Relaxed structures: amorphous In59Ge21Hf14Sn6 oxide

A learned potential made each cell by melting and quenching, and DFT then relaxed it at 0 K.

A cell of the glass, with its volume free (Ge8Hf5In22O63Sn2), relaxed in r2SCAN+rVV10:
100
Lattice="10.9167 0 0 0 10.9167 0 0 0 10.9167" pbc="T T T"
O 1.126 10.005 0.135
In 10.346 0.496 0.241
Hf 9.87 6.163 0.342
In 5.867 10.77 0.449
In 7.579 3.073 0.484
In 0.937 3.623 0.519
O 3.859 0.11 0.779
O 4.976 6.36 0.816
O 8.537 7.715 0.807
O 2.019 5.302 1.179
O 1.179 1.73 1.345
O 9.273 2.039 1.404
O 5.723 3.355 1.422
In 3.959 4.572 1.404
O 8.561 4.77 1.511
In 6.623 7.334 1.585
In 2.653 9.577 1.618
O 9.808 10.581 2.142
O 6.294 0.915 2.337
O 10.413 6.743 2.325
In 9.355 8.596 2.572
O 0.28 4.057 2.736
O 7.257 9.103 2.702
O 3.595 2.79 2.76
O 2.464 7.941 2.761
Ge 9.317 1.246 3.041
Ge 5.346 2.371 2.977
Ge 9.485 4.336 2.979
In 1.401 6.147 3.037
O 2.025 10.808 3.302
In 1.696 2.18 3.47
O 6.217 6.549 3.475
O 3.472 5.457 3.587
In 4.3 7.442 3.61
O 4.643 9.518 3.565
O 8.768 2.916 3.773
Hf 6.534 10.429 3.959
O 10.785 1.297 4.096
O 6.102 3.547 4.103
O 9.016 5.445 4.251
O 8.248 0.576 4.364
O 4.966 1.079 4.408
O 9.871 8.794 4.56
Hf 6.978 5.227 4.812
In 0.337 10.278 4.766
Sn 3.388 10.582 4.772
O 1.672 4.172 5.152
O 1.046 6.893 5.199
In 9.935 6.902 5.529
O 2.412 1.371 5.598
Sn 3.475 5.289 5.616
O 3.748 7.321 5.59
O 2.031 9.482 5.721
O 6.657 9.479 5.702
In 8.463 2.256 5.888
O 7.872 6.926 5.872
O 5.579 5.53 6.156
In 4.463 1.857 6.37
O 4.468 10.682 6.549
O 10.398 2.758 6.624
Ge 0.666 4.12 6.594
O 6.496 2.261 6.698
O 4.068 3.779 6.729
O 7.878 4.335 6.664
Hf 2.135 7.742 6.795
Ge 7.225 8.267 6.762
O 10.826 10.709 6.882
O 10.545 5.476 7.096
O 2.492 5.806 7.41
O 8.835 8.769 7.472
O 8.423 0.797 7.579
In 1.107 1.335 7.579
Hf 6.032 4.207 7.734
O 1.552 3.353 7.933
Ge 9.469 10.365 7.922
O 3.748 8.466 8.099
Ge 4.09 10.171 8.188
O 6.475 7.905 8.297
O 1.047 8.542 8.319
In 9.168 4.658 8.464
O 2.767 0.356 8.619
O 4.948 2.632 8.644
In 6.717 1.404 8.676
In 3.251 4.188 8.773
O 4.947 5.427 8.996
O 5.49 10.63 9.125
O 7.512 3.597 9.27
O 0.472 1.462 9.635
O 8.669 6.362 9.587
In 8.015 8.346 9.708
O 9.383 10.043 9.679
In 4.744 7.375 9.766
Ge 1.4 8.537 10.019
O 10.354 4.42 10.283
O 7.324 1.115 10.623
In 2.467 1.169 10.579
O 2.916 3.275 10.607
O 0.336 7.34 10.635
O 3.035 8.301 10.66
O 6.168 8.708 10.895

A cell of the glass, with its volume free (Ge8Hf5In22O63Sn2), relaxed in r2SCAN+rVV10:
100
Lattice="11.0138 0 0 0 11.0138 0 0 0 11.0138" pbc="T T T"
In 4.426 10.795 0.248
O 2.876 6.235 0.35
O 9.988 8.573 0.493
Ge 0.709 9.013 0.484
O 9.066 5.811 0.575
O 10.333 1.983 0.736
In 10.397 4.117 0.805
Hf 7.24 5.184 0.756
O 0.748 10.708 0.818
Hf 2.947 4.156 0.872
Hf 7.945 9.371 0.913
Ge 4.122 7.27 0.993
O 2.646 2.182 1.206
O 7.36 3.215 1.162
O 5.698 6.473 1.162
O 6.316 10.566 1.171
O 1.578 8.132 1.734
O 1.139 4.667 1.833
O 3.346 10.506 2.093
In 10.507 0.537 2.222
O 8.794 10.531 2.547
O 3.965 4.619 2.608
O 4.064 7.779 2.694
O 7.466 8.471 2.708
In 0.784 6.421 2.847
Hf 3.145 1.319 2.942
O 5.124 1.673 2.857
O 9.701 3.749 2.881
O 7.196 5.247 2.953
O 9.849 7.022 3.027
In 6.601 0.097 3.199
In 6.693 3.151 3.157
In 6.046 7.083 3.249
O 1.008 1.382 3.298
Hf 2.471 9.01 3.534
O 0.478 9.782 3.611
In 9.422 8.879 3.865
In 0.346 3.175 4.092
In 9.076 5.382 4.051
O 7.662 1.635 4.203
Ge 3.833 4.268 4.348
O 2.653 2.974 4.367
O 1.646 7.4 4.414
O 2.885 10.968 4.562
O 0.196 5.124 4.684
O 5.444 3.71 4.789
O 5.795 10.169 4.791
In 0.671 0.203 5.231
O 6.087 6.767 5.246
O 3.659 8.709 5.299
O 3.383 5.537 5.492
O 9.622 10.241 5.542
O 10.568 1.907 5.568
O 9.158 7.599 5.632
Ge 4.28 10.367 5.618
O 8.119 4.908 5.899
In 8.649 1.06 6.003
In 1.394 5.851 6.171
In 4.439 7.166 6.479
In 6.382 3.241 6.574
Sn 7.637 6.751 6.59
O 6.23 1.126 6.76
In 10.585 8.666 6.854
O 1.101 10.082 6.867
O 3.945 0.035 7.143
O 8.216 2.644 7.301
O 0.242 4.264 7.481
O 0.985 7.312 7.482
O 6.31 7.909 7.504
O 5.367 4.716 7.561
In 9.221 4.251 7.922
O 8.256 0.008 8.006
O 8.774 6.276 8.188
O 3.722 8.333 8.178
O 2.555 5.227 8.315
Ge 6.551 0.586 8.401
In 2.512 10.157 8.353
O 9.757 8.916 8.764
Ge 1.045 4.605 8.999
O 10.966 0.592 9.051
Ge 9.559 10.614 9.175
Ge 5.244 4.831 9.305
In 2.375 7.069 9.293
Sn 5.643 8.289 9.334
O 5.699 10.312 9.303
O 4.754 6.502 9.544
O 6.557 1.834 9.606
O 9.537 3.61 9.888
O 6.908 4.823 9.863
O 0.36 5.969 9.943
O 1.488 8.829 9.941
O 2.945 0.41 9.953
In 9.503 7.106 9.951
O 1.428 3.5 10.322
O 4.339 3.925 10.483
O 7.374 8.103 10.457
In 1.179 1.383 10.609
In 8.319 2.097 10.652
O 8.682 10.931 10.695
O 4.371 8.67 10.956

A cell of the glass, with its volume free (Ge7Hf5In22O63Sn3), relaxed in r2SCAN+rVV10:
100
Lattice="11.0064 0 0 0 11.0064 0 0 0 11.0064" pbc="T T T"
O 10.66 3.843 0.31
In 8.572 6.2 0.332
O 5.176 8.693 0.255
In 7.005 2.872 0.586
Sn 10.59 1.717 0.732
O 1.67 2.385 0.715
Ge 5.219 6.998 0.68
Ge 9.401 9.573 0.702
O 3.836 10.936 0.7
In 3.768 1.976 0.947
Ge 1.252 4.241 1.011
O 9.948 7.875 0.979
O 7.84 9.741 1.338
In 5.914 10.459 1.285
O 10.669 10.671 1.263
O 8.695 1.921 1.351
O 6.689 6.476 1.489
O 0.777 6.031 1.593
O 5.786 1.517 1.723
O 3.85 6.924 1.843
O 4.149 3.791 2.075
O 9.061 5.433 2.214
O 7.009 3.781 2.641
O 10.831 1.734 2.826
O 1.587 4.097 2.773
Hf 10.372 6.842 2.828
In 3.264 5.331 3.235
O 5.667 9.831 3.224
O 0.293 8.599 3.275
In 8.598 2.246 3.379
Hf 7.284 5.676 3.37
In 5.214 2.767 3.542
In 4.391 8.264 3.521
In 10.622 10.614 3.554
O 3.433 1.391 3.757
In 1.536 2.277 3.814
O 8.6 7.293 3.892
O 8.717 0.216 4.012
O 5.567 6.622 4.014
O 2.691 9.372 3.954
O 0.378 6.182 4.443
O 6.725 1.944 4.658
O 2.993 6.86 4.733
In 6.739 10.858 4.72
O 1.007 0.447 5.016
O 9.278 3.423 4.973
O 4.097 4.17 4.967
Hf 1.336 8.064 4.995
O 6.961 4.845 5.213
Sn 3.067 10.919 5.19
O 1.2 3.504 5.46
O 10.464 9.211 5.528
Sn 10.635 4.67 5.647
Hf 8.832 8.122 5.712
O 4.877 10.394 5.803
O 7.263 9.225 5.851
In 5.179 5.735 5.958
O 9.469 6.228 6.152
In 7.486 3.187 6.333
O 3.071 1.523 6.527
O 2.052 9.382 6.478
In 2.835 3.788 6.621
In 0.238 10.591 6.985
O 0.679 7.202 7.108
O 6.183 7.024 7.191
O 7.036 1.289 7.279
In 5.714 9.129 7.259
O 3.414 5.598 7.628
O 9.357 10.943 7.639
O 11.005 4.684 7.684
O 8.956 2.831 7.839
O 5.803 3.986 7.809
O 9.183 8.048 7.81
Ge 10.139 6.414 7.892
In 2.515 7.596 7.917
Ge 2.694 1.257 8.245
O 8.653 5.345 8.263
O 4.135 8.666 8.421
Ge 8.544 1.202 8.527
O 1.337 0.285 8.609
O 2.645 3.005 8.589
In 5.693 1.947 8.719
In 6.716 5.751 8.784
O 6.912 9.847 8.775
O 4.135 0.546 8.951
Ge 8.24 8.825 9.113
Hf 9.786 3.947 9.327
In 3.784 4.541 9.56
O 10.435 6.188 9.737
O 10.003 1.866 9.789
O 7.352 1.424 9.895
O 1.978 8.368 9.852
O 7.599 7.404 9.965
O 9.521 9.655 9.972
In 3.617 9.693 10.122
O 5.101 6.021 10.213
O 4.955 2.995 10.443
O 7.975 4.371 10.435
O 2.189 5.107 10.754
In 0.95 7.045 10.878

A cell of the glass, with its volume free (Ge8Hf6In22O65Sn2), relaxed in r2SCAN+rVV10:
103
Lattice="10.8882 0 0 0 10.8882 0 0 0 10.8882" pbc="T T T"
O 0.612 2.328 0.016
Ge 1.819 0.822 0.092
O 3.029 10.266 0.097
O 9.434 0.368 0.273
In 4.711 5.875 0.518
O 3.203 7.342 0.459
Ge 1.816 3.705 0.656
Ge 5.922 8.84 0.816
In 8.045 5.547 0.943
O 5.732 2.03 0.96
O 9.647 4.087 1.028
O 6.428 7.163 0.988
O 0.713 7.878 1.017
Hf 9.587 2.114 1.266
O 2.613 2.148 1.373
O 1.01 10.645 1.418
O 9.155 8.703 1.522
O 6.749 10.191 1.609
Hf 2.533 8.947 1.658
O 4.627 9.144 2.097
In 4.432 2.762 2.322
O 1.6 4.634 2.294
Ge 10.327 7.614 2.255
O 7.045 4.338 2.397
O 4.239 4.931 2.372
O 8.215 1.491 2.536
O 9.462 6.133 2.487
In 8.592 10.31 2.706
O 0.024 2.266 2.778
O 2.748 7.257 3.162
Ge 2.857 5.519 3.336
Ge 5.685 10.213 3.25
O 2.405 9.844 3.45
In 0.871 0.441 3.462
O 5.469 1.108 3.52
In 10.677 4.214 3.496
O 0.019 8.312 3.702
In 7.299 2.686 3.91
In 7.29 5.709 3.946
O 5.828 7.106 4.116
O 7.156 9.603 4.066
O 9.916 10.745 4.246
O 3.772 2.965 4.292
O 8.818 4.227 4.46
O 0.712 5.771 4.604
O 4.721 9.905 4.801
In 3.193 8.423 4.856
O 6.19 4.163 5.039
O 8.476 7.219 5.03
O 1.914 1.146 5.09
O 3.246 5.303 5.115
In 3.985 0.953 5.223
Hf 10.457 7.355 5.396
O 0.249 3.226 5.645
Ge 4.54 3.996 5.633
Hf 6.635 8.1 5.639
O 7.986 1.832 5.746
O 1.532 8.167 6.124
In 8.93 10.801 6.076
O 4.626 7.884 6.378
In 9.248 3.75 6.457
In 1.372 5 6.483
O 4.745 2.379 6.567
O 7.328 9.686 6.627
Hf 1.178 1.766 6.812
O 10.043 8.745 6.836
O 10.237 5.8 6.989
O 10.707 0.29 7.194
O 4.67 4.899 7.3
O 2.446 0.032 7.369
In 6.632 1.939 7.424
O 2.318 3.318 7.352
O 7.195 7.08 7.429
Hf 1.016 9.395 7.682
O 7.706 3.82 7.776
Sn 3.902 6.924 7.88
O 5.324 0.089 7.987
O 8.087 0.674 8.236
O 10.449 2.839 8.222
O 2.193 5.998 8.17
In 9.175 7.339 8.28
In 6.635 5.384 8.52
O 2.891 8.647 8.605
In 6.972 9.817 8.674
In 3.727 3.32 8.814
Sn 3.744 10.492 9.041
O 5.66 2.673 9.147
In 9.821 1.067 9.176
O 0.255 8.049 9.154
O 5.066 6.497 9.382
O 8.582 8.897 9.548
O 2.911 1.457 9.589
O 0.719 10.732 9.627
In 9.946 4.18 9.747
O 8.713 5.849 9.761
In 1.638 6.799 10.091
O 5.47 9.344 10.093
O 8.294 2.602 10.388
O 0.873 4.919 10.521
Ge 6.567 2.886 10.639
O 3.359 4.237 10.695
O 6.42 4.672 10.67
In 10.283 9.374 10.722

A cell of the glass, with its volume free (Ge8Hf5In22O63Sn2), relaxed in r2SCAN+rVV10:
100
Lattice="10.9421 0 0 0 10.9421 0 0 0 10.9421" pbc="T T T"
Ge 9.676 1.859 0.127
O 6.253 3.141 0.206
O 4.315 1.008 0.442
O 10.457 3.364 0.495
O 2.896 3.825 0.534
O 6.108 6.217 0.583
O 9.674 7.066 0.691
O 1.158 8.037 0.688
Sn 0.943 10.037 0.691
In 4.694 4.673 0.928
In 2.264 1.962 1.034
O 5.956 9.965 1.184
O 8.483 1.377 1.367
In 8.011 6.078 1.414
In 8.104 10.175 1.587
In 5.272 7.9 1.673
O 3.54 6.42 1.798
O 10.403 9.443 1.946
O 0.749 5.753 1.976
Ge 10.839 7.61 2.01
O 2.219 10.847 2.052
In 7.07 2.796 2.286
Hf 4.545 0.126 2.487
In 10.829 3.93 2.461
O 0.706 2.042 2.556
O 5.513 4.098 2.738
O 8.612 4.464 2.656
O 7.102 7.526 2.691
O 3.49 1.937 2.863
Ge 2.222 6.146 2.945
O 4.253 9.124 2.979
O 6.193 1.037 3.145
O 9.716 7.129 3.3
O 1.438 7.703 3.333
O 8.119 9.985 3.699
Sn 1.778 1.083 3.959
O 2.408 4.781 3.998
In 4.122 3.506 4.206
Hf 8.271 8.055 4.256
In 2.704 8.962 4.399
O 7.744 2.894 4.46
Ge 8.697 4.377 4.51
O 10.422 3.974 4.594
O 3.474 10.935 4.558
In 7.455 0.795 4.82
O 0.585 10.602 4.794
O 3.724 7.052 4.98
O 2.227 2.486 5.249
O 8.445 5.93 5.326
O 5.582 5.009 5.426
O 6.564 7.949 5.517
Ge 5.318 6.686 5.659
O 4.938 2.451 5.778
O 9.652 8.651 5.793
In 1.145 4.014 6.022
O 9.143 0.686 6.102
Ge 10.345 10.304 6.097
O 0.856 6.059 6.332
O 2.056 8.62 6.289
O 6.232 0.066 6.353
In 4.145 0.727 6.526
In 9.908 6.719 6.786
Hf 2.655 6.761 6.946
In 5.282 3.856 7.247
O 3.154 4.747 7.328
O 4.825 7.168 7.34
In 6.133 9.101 7.305
O 2.33 0.642 7.397
O 7.172 2.754 7.587
O 8.166 9.807 7.84
O 10.939 10.394 7.781
O 0.918 3.301 7.948
In 7.763 0.865 7.997
O 9.561 5.029 7.987
In 2.143 9.646 8.114
O 4.384 9.95 8.071
O 6.515 5.111 8.394
In 0.698 1.334 8.526
O 2.237 7.619 8.656
O 9.712 7.61 8.753
Hf 8.133 4.03 8.851
O 4.402 2.801 8.974
O 6.841 8.177 9.159
Hf 2.488 3.925 9.302
Ge 8.511 8.801 9.255
O 9.017 2.087 9.413
In 5.57 6.604 9.45
O 6.206 0.613 9.531
O 1.249 5.429 9.879
O 3.938 5.441 9.906
O 1.913 2.108 9.97
In 10.254 5.872 10.002
Ge 5.332 1.974 10.218
O 2.331 10.145 10.182
In 4.616 10.097 10.187
O 8.425 4.955 10.581
In 2.576 6.942 10.615
O 4.386 8.105 10.647
O 8.764 9.77 10.633
O 10.866 0.594 10.727

A cell of the glass, with its volume free (Ge8Hf5In22O63Sn2), relaxed in r2SCAN+rVV10:
100
Lattice="10.9593 0 0 0 10.9593 0 0 0 10.9593" pbc="T T T"
In 7.272 10.213 0.064
Hf 3.903 0.991 0.219
Hf 0.237 0.139 0.331
O 3.278 7.967 0.36
O 7.276 3.453 0.515
O 0.402 6.751 0.479
O 8.43 8.567 0.614
Ge 3.319 4.277 0.7
O 9.059 0.463 0.855
O 10.04 3.308 0.867
O 1.634 3.889 0.879
O 6.462 6.334 0.89
O 0.944 9.322 1.007
O 5.629 0.176 1.111
O 3.217 10.449 1.887
Ge 3.393 8.704 1.962
O 0.376 0.954 2.197
O 4.007 4.758 2.247
In 7.475 7.608 2.246
O 3.604 1.98 2.296
In 0.128 7.423 2.396
In 0.32 3.299 2.603
O 7.404 9.963 2.627
O 4.917 8.117 2.69
O 9.196 6.586 2.755
In 9.378 10.767 2.799
Ge 5.966 0.004 2.874
O 2.192 7.892 2.986
O 0.812 5.374 3.173
In 2.204 0.743 3.354
O 6.221 1.666 3.372
O 10.39 9.129 3.415
In 2.795 5.998 3.589
Hf 4.556 3.096 3.752
O 9.556 3.721 3.751
In 7.89 2.681 4.194
O 5.048 10.221 4.198
O 1.233 2.419 4.339
O 6.989 7.733 4.276
O 9.064 0.992 4.376
O 6.267 4.046 4.371
In 9.824 5.621 4.491
Ge 5.386 8.474 4.571
O 3.359 4.432 4.755
O 1.096 10.639 4.84
O 0.241 7.276 4.956
O 4.044 7.325 5.135
Ge 0.245 9.056 5.052
O 3.986 1.927 5.276
In 10.728 1.2 5.591
In 1.92 3.745 6.047
O 9.81 9.345 6.136
O 0.022 4.985 6.182
O 8.425 6.087 6.211
O 8.143 3.194 6.327
In 6.773 4.775 6.26
In 8.013 8.16 6.261
O 5.966 8.622 6.35
O 1.524 8.67 6.499
Ge 3.991 6.723 6.834
O 0.41 2.582 6.934
O 3.639 10.497 6.89
O 2.499 5.8 6.999
In 0.691 6.767 7.021
O 9.148 0.908 7.088
O 5.055 5.37 7.087
O 6.169 0.364 7.152
Sn 4.404 1.42 7.186
Ge 2.12 9.95 7.54
O 0.873 0.199 7.644
In 9.848 3.928 7.565
O 5.767 2.917 7.653
Hf 7.507 1.729 7.815
O 3.012 2.828 7.862
In 5.298 9.624 8.146
In 9.856 10.306 8.16
O 4.213 7.705 8.261
O 8.33 8.769 8.302
In 1.197 2.105 8.88
O 8.456 3.259 8.948
In 4.542 4.138 8.864
O 0.155 7.171 8.925
O 0.453 4.103 9.004
O 2.394 9.375 9.138
O 4.437 0.637 9.282
O 6.187 5.388 9.469
O 7.559 0.875 9.687
O 10.376 1.285 9.744
In 9.213 7.696 9.864
O 10.601 9.516 9.923
O 5.906 8.964 10.012
O 3.526 5.434 10.292
In 4.993 7.093 10.295
Hf 1.344 8.219 10.349
O 8.883 5.691 10.352
O 1.94 1.02 10.627
Sn 8.764 2.251 10.711
O 4.189 2.973 10.781
In 10.924 4.88 10.798
Ge 7.276 5.082 10.842
